Relaxed structures: amorphous As27Ge18Se28.1Te26.9

A learned potential made each cell by melting and quenching, and set its density. DFT then relaxed only the atoms.

A cell of the glass (As22Ge15Se23Te22), relaxed in r2SCAN-D3:
82
Lattice="13.7696 0 0 0 13.7696 0 0 0 13.7696" pbc="T T T"
Se 10.302 10.361 0.363
Se 11.168 0.357 0.664
Te 3.171 8.802 0.694
Ge 3.939 6.197 1.138
Se 6.259 5.859 1.257
Ge 12.094 11.738 1.428
Se 6.911 9.436 1.479
Se 4.912 2.285 1.735
Ge 0.826 8.205 1.834
Se 7.864 12.695 1.832
Se 0.664 5.823 1.965
As 8.872 10.529 2.296
Se 8.631 2.994 2.618
Se 1.32 1.349 2.706
Ge 6.885 7.511 2.851
Ge 3.062 2.953 3.08
As 2.699 5.473 3.168
As 1.537 11.418 3.179
Te 3.684 9.942 3.38
Ge 6.497 2.366 3.529
Te 12.383 3.601 3.512
Se 9.067 6.847 3.501
Se 12.273 13.317 4.019
Ge 8.918 0.082 4.121
As 0.736 9.257 4.1
Te 11.788 9.315 4.15
Ge 8.415 4.681 4.281
Se 6.57 0.393 4.798
Se 5.574 7.671 4.801
Se 6.136 4.306 4.885
Ge 1.78 0.809 5.007
Ge 12.053 1.652 5.16
As 11.731 5.415 5.226
Se 3.523 2.388 5.374
Ge 11.405 11.528 5.438
Ge 6.229 10.06 5.501
As 1.725 12.163 5.541
Se 9.115 11.909 5.751
As 9.749 4.451 6.324
Se 10.073 2.077 6.442
Se 0.135 1.626 6.622
Te 3.996 11.417 6.609
Te 1.601 5.5 6.816
As 12.918 4.79 7.312
Te 12.709 11.025 7.63
Se 6.52 9.593 7.966
Te 4.918 5.565 8.27
As 12.657 7.054 8.307
Te 6.092 1.811 8.355
Te 2.406 8.791 8.742
As 12.127 13.302 8.699
As 8.93 6.971 8.954
As 7.075 4.141 9.058
Ge 5.097 8.029 9.063
As 1.166 6.459 9.279
As 3.785 0.775 9.428
Se 2.851 2.979 9.592
Te 9.383 9.473 9.615
Te 8.532 0.203 9.688
As 0.484 2.572 9.788
Te 0.665 13.698 9.928
Te 9.961 2.503 10.063
As 11.073 6.243 10.067
Te 10.736 12.389 10.834
As 1.291 10.252 10.905
Ge 7.681 6.612 11.121
Te 3.826 11.123 11.234
Se 5.822 8.152 11.33
As 11.01 8.347 11.361
As 6.748 4.359 11.493
Te 3.838 13.749 11.931
As 1.227 8.11 12.159
As 12.475 0.216 12.345
Te 13.717 3.385 12.305
As 8.87 3.402 12.373
Se 3.471 5.305 12.744
Te 9.312 7.217 13.018
Te 7.354 1.484 13.162
Te 0.225 12.062 13.195
Te 2.431 3.094 13.379
Ge 9.053 13.124 13.463
Se 13.2 8.535 13.683

A cell of the glass (As22Ge14Se23Te22), relaxed in r2SCAN-D3:
81
Lattice="13.7219 0 0 0 13.7219 0 0 0 13.7219" pbc="T T T"
Te 13.229 1.072 0.14
As 3.883 1.298 0.228
Te 1.976 6.02 0.721
Ge 11.016 2.352 0.842
Te 12.242 7.627 0.781
As 5.734 0.057 1.148
Te 5.886 8.205 1.202
As 9.676 7.39 1.458
Se 9.314 0.863 1.596
Ge 3.971 4.628 1.84
Te 3.192 2.214 2.509
Te 11.749 4.128 2.604
Se 9.975 9.355 2.817
Ge 5.403 6.35 2.937
Se 3.593 11.057 3.021
Se 7.214 11.459 3.285
As 13.558 10.82 3.422
As 1.692 12.465 3.516
Se 12.529 0.52 3.739
Se 7.169 4.976 3.732
Te 1.353 8.695 3.707
As 13.47 2.701 3.968
As 7.895 9.276 4.015
Te 12.76 7.335 4.557
Ge 5.225 11.777 4.588
Se 2.288 4.746 4.779
Se 4.691 7.532 4.863
As 5.589 0.468 5.039
As 5.669 3.874 5.267
As 0.725 11.513 5.58
Ge 0.436 5.665 6.011
As 13.328 13.7 6.014
Te 3.318 1.235 6.145
As 4.063 5.655 6.158
Se 8.644 10.035 6.15
Te 10.746 13.266 6.339
Te 12.48 3.628 6.384
Se 4.772 10.485 6.536
Te 9.955 6.416 7.047
Te 7.1 0.068 7.09
Te 7.372 4.168 7.261
As 7.88 8.094 7.292
Se 12.171 9.624 7.658
Ge 5.263 12.237 8.05
As 3.015 13.267 8.063
Te 1.126 6.764 8.215
Te 0.678 2.435 8.303
Ge 10.814 8.063 8.805
Se 10.382 13.085 8.845
Se 0.309 12.126 8.906
Ge 11.855 11.266 9.315
Se 10.825 3.521 9.363
Se 4.132 3.683 9.38
Ge 6.107 5.017 9.351
Se 5.405 7.307 9.401
Te 8.642 9.214 9.57
Se 5.605 11.051 10.041
Ge 2.281 5.14 10.052
Te 2.575 1.007 10.312
Ge 12.891 2.895 10.403
Se 11.887 6.962 10.59
Te 2.044 9.073 10.777
Se 7.808 5.103 11.038
Ge 3.63 7.018 10.98
As 9.173 3.064 11.139
As 0.664 13.007 11.092
As 12.361 0.712 11.429
As 5.798 13.04 11.368
As 0.336 4.711 11.643
Te 11.635 10.894 11.869
Te 8.322 12.906 12.054
Ge 11.123 8.364 12.309
Se 10.42 4.04 12.979
Se 8.866 8.136 13.022
Ge 4.372 6.671 13.332
Te 1.956 9.767 13.416
As 5.276 11.818 13.443
As 1.367 3.608 13.478
Se 2.889 12.227 13.455
As 7.662 1.183 13.616
Se 5.34 4.488 13.599

A cell of the glass (As22Ge15Se23Te22), relaxed in r2SCAN-D3:
82
Lattice="13.7696 0 0 0 13.7696 0 0 0 13.7696" pbc="T T T"
Se 6.512 1.868 0.032
Ge 7.109 13.297 0.08
Ge 0.843 13.106 0.333
Ge 8.554 3.639 0.62
Se 12.659 0.678 0.698
Te 1.533 6.307 0.833
Se 0.481 10.862 0.996
As 1.773 2.942 1.177
Te 9.243 12.457 1.258
Se 5.182 7.294 1.445
Te 5.415 11.847 1.375
Ge 12.406 6.214 1.491
Ge 4.036 3.861 1.648
Te 2.644 0.457 1.798
As 7.633 10.535 2.078
As 5.697 2.156 2.311
As 3.123 7.229 2.691
Te 9.986 6.697 2.765
Se 11.777 2.86 3.025
Te 7.378 4.065 3.01
As 0.85 11.51 3.291
Ge 12.9 4.928 3.603
As 3.714 5.056 3.776
Te 12.211 12.576 3.785
Te 0.497 9.107 4.291
Se 7.941 11.081 4.432
Te 1.433 3.921 4.481
Se 9.157 0.542 4.846
Ge 10.511 2.464 4.942
Se 4.292 10.621 4.932
As 11.28 6.258 4.996
Se 6.399 7.367 5.116
Ge 6.423 9.669 5.571
As 5.134 0.817 5.793
As 7.391 1.887 5.894
Ge 2.526 9.319 5.894
Te 1.896 13.207 6.059
Ge 13.071 13.209 6.127
Te 9.729 4.542 6.203
Se 12.548 1.842 6.395
Te 11.161 10.155 6.479
Se 4.522 2.976 6.601
Te 2.715 6.883 6.769
As 5.297 6.723 7.207
Se 13.186 7.498 7.745
Se 7.103 9.949 7.835
Te 1.72 11.052 7.859
As 10.842 8.02 8.032
As 12.644 11.58 8.004
As 5.34 13.346 8.029
Ge 7.424 0.934 8.154
As 5.021 8.913 8.405
Se 9.332 13.342 8.534
As 12.173 1.865 8.86
As 0.168 5.459 8.881
Se 0.786 1.64 9.004
Ge 4.895 2.933 8.99
Se 4.04 0.78 9.573
Se 7.219 2.809 9.588
Te 11.697 4.336 9.658
Te 3.661 5.007 9.679
Se 10.841 9.047 10.204
As 5.541 7.836 10.617
Te 1.332 8.853 10.614
Ge 9.345 13.382 10.903
As 0.862 6.291 11.181
Ge 0.595 1.338 11.349
As 9.096 7.683 11.261
Se 7.329 9.327 11.297
Te 11.524 12.082 11.46
Se 7.133 12.812 11.51
Se 1.367 12.868 11.798
Se 9.913 1.732 11.878
As 12.253 6.391 11.946
Te 3.684 9.162 11.991
Ge 12.084 0.746 12.175
Te 2.21 3.077 12.306
Te 7.117 5.256 12.765
Se 12.106 4.565 13.524
As 4.642 5.568 13.637
As 12.424 8.159 13.681
Te 9.829 8.478 13.653

A cell of the glass (As22Ge15Se23Te22), relaxed in r2SCAN-D3:
82
Lattice="13.7696 0 0 0 13.7696 0 0 0 13.7696" pbc="T T T"
Te 4.645 1.528 0.015
Te 3.198 8.553 0.377
As 5.997 11.537 0.456
Se 8.257 12.326 0.909
As 1.24 2.182 1.025
Se 12.571 2.506 1.089
Ge 11.401 10.574 1.226
As 12.022 6.52 1.57
Se 13.641 10.136 1.802
Ge 5.174 13.453 1.787
Ge 1.922 5.159 2.283
Se 9.828 9.167 2.353
Te 6.019 9.81 2.445
Se 3.093 12.645 2.658
Te 11.053 12.715 2.748
Se 3.999 6.146 2.843
Se 0.318 6.877 2.752
As 8.303 1.971 2.909
As 8.502 11.19 3.021
As 8.504 5.698 3.155
As 10.955 5.032 3.261
Te 1.931 2.865 3.52
As 6.818 0.093 3.589
Ge 4.14 10.998 3.996
As 7.251 3.8 4.24
Se 2.363 9.47 4.269
As 11.716 11.057 4.808
Te 9.959 1.453 4.868
As 3.255 7.274 4.855
As 11.217 6.887 4.953
Te 5.061 1.005 5.202
Se 8.796 6.999 5.167
Se 5.563 7.628 5.291
Te 13.45 4.157 5.42
Se 13.089 12.728 5.824
As 8.745 3.444 6.174
Te 9.568 11.098 6.326
Te 5.173 11.886 6.251
As 4.321 4.823 6.858
Se 11.72 5.534 6.862
Ge 5.215 9.238 7.107
As 7 2.425 7.622
As 3.216 2.71 7.569
Ge 0.992 3.779 7.615
As 10.237 13.33 7.59
Se 6.526 4.809 7.83
Ge 13.366 11.781 8.012
Se 3.095 8.599 8.056
Te 13.284 9.131 8.078
Se 7.058 8.625 8.511
Se 13.281 2.15 8.587
Ge 3.337 6.305 8.617
Te 1.968 12.737 8.568
Se 8.208 13.398 8.895
Se 1.061 5.743 8.969
Te 10.786 8.667 9.081
As 8.657 1.969 9.426
Se 11.684 12.64 9.44
Ge 1.225 1.143 9.867
Se 3.115 2.591 9.989
Te 4.829 12.794 10.399
Ge 6.462 7.41 10.492
Te 8.505 5.765 10.615
Se 4.52 5.993 10.647
As 7 2.48 11.195
Te 12.147 4.245 11.367
Te 1.113 11.109 11.514
Ge 3.95 9.198 11.582
Ge 11.309 8.348 11.651
Te 0.007 7.463 12.108
As 6.32 0.275 12.157
Se 0.703 0.795 12.182
Se 6.399 8.893 12.272
Te 10.285 0.474 12.45
As 3.618 11.568 12.371
Ge 12.407 1.961 12.506
Te 11.003 10.814 12.453
Te 9.536 6.869 12.89
Te 8.691 2.572 13.193
Ge 0.943 9.514 13.539
Ge 13.174 5.155 13.585
As 1.784 4.404 13.748

A cell of the glass (As22Ge14Se22Te22), relaxed in r2SCAN-D3:
80
Lattice="13.6628 0 0 0 13.6628 0 0 0 13.6628" pbc="T T T"
Te 0.439 0.988 0.198
As 9.825 6.918 0.208
Te 10.012 1.495 0.923
Se 6.615 6.992 0.889
As 11.554 13.044 0.951
Te 2.439 12.32 1.168
As 0.734 4.846 1.477
As 4.772 5.55 1.658
Te 4.175 10.156 1.744
As 10.618 5.12 1.777
Te 7.962 11.035 1.759
Te 7.126 4.5 1.888
As 13.168 2.763 1.951
Te 2.307 8.255 2.369
Se 3.215 2.513 2.737
As 12.673 6.138 2.709
Te 6.626 1.479 2.829
Ge 6.976 8.645 2.933
Te 12.38 10.118 2.859
As 11.635 12.588 3.368
Se 9.185 7.621 3.514
As 2.059 4.444 3.586
Ge 9.236 12.016 3.807
As 0.259 2.981 4.393
Se 10.282 2.135 4.515
Ge 4.796 2.243 4.546
Ge 8.436 0.607 4.555
Se 12.519 4.859 4.801
Ge 1.858 8.939 4.819
Te 1.68 13.024 5.059
Se 13.185 9.423 5.186
Se 5.336 11.796 5.221
Ge 8.263 6.784 5.516
Ge 3.108 10.94 5.703
Se 7.799 4.443 5.758
Se 9.117 10.698 5.799
Te 5.252 4.47 5.893
Se 2.365 6.97 6.095
Te 5.96 7.911 6.1
Ge 3.398 0.921 6.203
Ge 6.836 10.377 6.425
Se 7.402 0.82 6.677
As 11.073 2.142 6.757
Se 2.243 2.955 6.888
Te 10.121 7.125 7.331
Te 11.781 13.321 7.35
Te 0.449 6.475 7.72
Se 2.834 10.203 7.943
As 8.954 2.043 8.059
As 4.309 0.257 8.413
Te 6.718 11.135 8.886
Ge 3.255 2.407 8.992
As 9.807 13.534 9.053
Te 8.325 6.948 9.348
Ge 2.908 12.13 9.355
Se 5.255 3.57 9.553
As 1.675 6.634 10.027
Ge 8.403 9.476 9.97
Te 10.763 10.524 10.136
As 0.644 8.853 10.413
Se 1.606 2.76 10.631
Te 0.602 12.492 10.587
Se 11.094 1.014 10.803
As 12.121 7.655 10.93
Se 13.401 5.534 10.965
As 5.72 1.818 11.132
Se 4.204 11.389 11.229
Se 7.749 3 11.726
Te 10.154 5.175 11.922
Se 7.879 12.822 12.022
Ge 9.145 1.128 12.132
As 2.637 1.28 12.227
Se 7.827 9.43 12.285
Ge 2.132 11.352 12.411
Se 1.484 9.067 12.664
As 9.53 11.111 12.691
Te 3.933 4.929 12.893
As 4.525 2.462 13.233
Te 12.027 8.322 13.482
As 11.548 3.693 13.644

A cell of the glass (As22Ge15Se23Te22), relaxed in r2SCAN-D3:
82
Lattice="13.7696 0 0 0 13.7696 0 0 0 13.7696" pbc="T T T"
As 11.436 0.891 0.13
Se 1.518 9.487 0.088
As 8.45 5.283 0.218
As 6.338 4.022 0.378
As 1.085 0.191 0.817
Ge 13.471 8.083 0.827
As 7.248 1.77 0.855
As 10.275 7.929 0.856
Se 11.864 9.452 1.92
As 12.993 1.365 2
Te 0.355 5.94 2.136
Se 8.24 9.846 2.094
As 9.73 4.649 2.2
Te 8.819 12.302 2.524
Te 9.184 2.099 2.564
As 5.115 9.174 2.632
Se 4.679 11.564 2.592
As 2.903 6.287 2.653
Se 2.866 8.643 3.277
Te 12.513 12.954 3.366
Te 5.781 4.623 3.468
Ge 6.582 12.208 3.836
As 2.167 1.122 3.995
Te 8.241 5.851 4.014
As 1.19 12.59 4.361
Se 6.222 0.7 4.457
Te 2.13 5.438 5.147
Te 11.575 5.714 5.198
Se 9.08 10.005 5.356
Ge 4.079 0.641 5.465
Se 6.744 10.487 5.506
As 0.575 1.904 5.723
Ge 4.565 4.757 5.774
Te 12.98 9.815 6.105
Se 8.473 3.136 6.201
Se 10.086 13.278 6.369
As 0.105 13.335 6.472
Ge 11.431 7.826 6.754
Se 3.938 12.53 6.887
Se 4.437 2.504 7.036
Ge 10.381 4.309 7.055
Te 5.914 6.569 7.11
As 9.061 8.476 7.19
Ge 8.9 1.231 7.547
Ge 2 2.631 7.586
As 7.253 13.25 7.943
Se 2.486 8.795 7.952
Se 11.957 2.844 8.055
As 1.846 12.667 8.099
Te 1.785 4.982 8.319
Ge 0.178 9.064 8.41
Ge 9.485 12.339 8.507
Se 12.555 7.144 8.738
Se 9.548 5.685 8.847
As 7.229 5.051 8.875
Se 1.581 0.992 9.293
Te 9.767 9.915 9.297
As 10.244 1.933 9.539
Se 5.871 0.33 9.726
Se 5.568 10.066 9.89
Se 10.952 13.5 10.049
As 4.361 6.37 10.14
Ge 3.557 8.762 10.125
Se 13.649 10.277 10.43
Te 6.866 6.71 10.888
Ge 5.404 12.147 11.061
Ge 3.342 1.421 11.447
Te 0.856 6.375 11.462
Ge 1.491 8.937 11.564
Te 6.162 2.779 11.803
As 9.544 3.946 12.237
Te 3.138 12.596 12.157
As 8.466 1.739 12.484
Te 3.3 5.664 12.47
Se 9.404 8.907 12.615
Te 7.52 12.26 12.563
Te 13.208 13.096 12.739
Te 11.986 3.32 13.032
Se 11.978 7.062 13.059
Te 1.948 2.418 13.504
Ge 7.468 9.893 13.577
Te 5.199 8.647 13.732
